Relaxed crystal structures

Ca5Au4 (P21/c), relaxed in r2SCAN:
{"group": "P2_1/c", "cell": {"a": 8.041, "b": 8.041, "c": 7.721, "beta": 109.24}, "sites": [["Ca", "2a", 0, 0, 0], ["Ca", "4e", 0.2564, 0.1712, 0.7524], ["Ca", "4e", 0.3073, 0.6783, 0.9304], ["Au", "4e", 0.0131, 0.631, 0.1289], ["Au", "4e", 0.4183, 0.032, 0.1426]]}

Ca2IrAu (Fm-3m), relaxed in r2SCAN:
{"group": "Fm-3m", "cell": {"a": 6.975}, "sites": [["Ca", "8c", 0.25, 0.25, 0.25], ["Au", "4a", 0, 0, 0], ["Ir", "4b", 0.5, 0.5, 0.5]]}

Ca2PtAu (Amm2), relaxed in r2SCAN:
{"group": "Amm2", "cell": {"a": 4.451, "b": 3.98, "c": 10.793}, "sites": [["Ca", "2a", 0, 0, 0.14], ["Au", "2a", 0, 0, 0.4213], ["Ca", "2b", 0.5, 0, 0.8585], ["Pt", "2b", 0.5, 0, 0.5793]]}

Ca4PtAu2Pb (P4/mmm), relaxed in r2SCAN:
{"group": "P4/mmm", "cell": {"a": 7.429, "c": 3.519}, "sites": [["Ca", "4k", 0.2661, 0.2661, 0.5], ["Pb", "1a", 0, 0, 0], ["Pt", "1c", 0.5, 0.5, 0], ["Au", "2f", 0, 0.5, 0]]}

Ca4PtAu2Pb (I4/mmm), relaxed in r2SCAN:
{"group": "I4/mmm", "cell": {"a": 7.413, "c": 7.026}, "sites": [["Ca", "8f", 0.25, 0.25, 0.25], ["Pb", "2a", 0, 0, 0], ["Pt", "2b", 0, 0, 0.5], ["Au", "4c", 0, 0.5, 0]]}

Ca4PtAu2Cd (P4/mmm), relaxed in r2SCAN:
{"group": "P4/mmm", "cell": {"a": 5.085, "c": 7.293}, "sites": [["Ca", "4i", 0, 0.5, 0.264], ["Cd", "1a", 0, 0, 0], ["Au", "1c", 0.5, 0.5, 0], ["Au", "1b", 0, 0, 0.5], ["Pt", "1d", 0.5, 0.5, 0.5]]}

Ca3Pt2Au2 (R3), relaxed in r2SCAN:
{"group": "R3", "cell": {"a": 13.552, "c": 5.735}, "sites": [["Ca", "9b", 0.0494, 0.2065, 0.2375], ["Ca", "9b", 0.9544, 0.7846, 0.7775], ["Pt", "9b", 0.279, 0.2227, 0.2907], ["Au", "9b", 0.7196, 0.7777, 0.7306], ["Au", "3a", 0, 0, 0.5125], ["Pt", "3a", 0, 0, 0.0006]]}

Ca4Pt5Au3 (P2/m), relaxed in r2SCAN:
{"group": "P2/m", "cell": {"a": 5.482, "b": 5.509, "c": 7.742, "beta": 89.92}, "sites": [["Ca", "2m", 0.2535, 0, 0.6181], ["Ca", "2n", 0.2506, 0.5, 0.8736], ["Au", "1a", 0, 0, 0], ["Au", "1d", 0.5, 0, 0], ["Au", "1f", 0, 0.5, 0.5], ["Pt", "1h", 0.5, 0.5, 0.5], ["Pt", "4o", 0.254, 0.251, 0.2516]]}

Ca4Pd5Au3 (P2/m), relaxed in r2SCAN:
{"group": "P2/m", "cell": {"a": 5.498, "b": 5.519, "c": 7.757, "beta": 89.78}, "sites": [["Ca", "2m", 0.2523, 0, 0.6202], ["Ca", "2n", 0.2515, 0.5, 0.8727], ["Au", "1a", 0, 0, 0], ["Au", "1d", 0.5, 0, 0], ["Au", "1f", 0, 0.5, 0.5], ["Pd", "1h", 0.5, 0.5, 0.5], ["Pd", "4o", 0.2514, 0.2515, 0.2512]]}

Ca4Pd2Pt3Au3 (C2/m), relaxed in r2SCAN:
{"group": "C2/m", "cell": {"a": 9.525, "b": 5.504, "c": 9.483, "beta": 109.46}, "sites": [["Ca", "4i", 0.0602, 0, 0.1792], ["Ca", "4i", 0.4347, 0, 0.3066], ["Pt", "2b", 0, 0.5, 0], ["Pt", "4e", 0.25, 0.25, 0], ["Au", "4i", 0.7473, 0, 0.2502], ["Au", "2c", 0, 0, 0.5], ["Pd", "4f", 0.25, 0.25, 0.5]]}
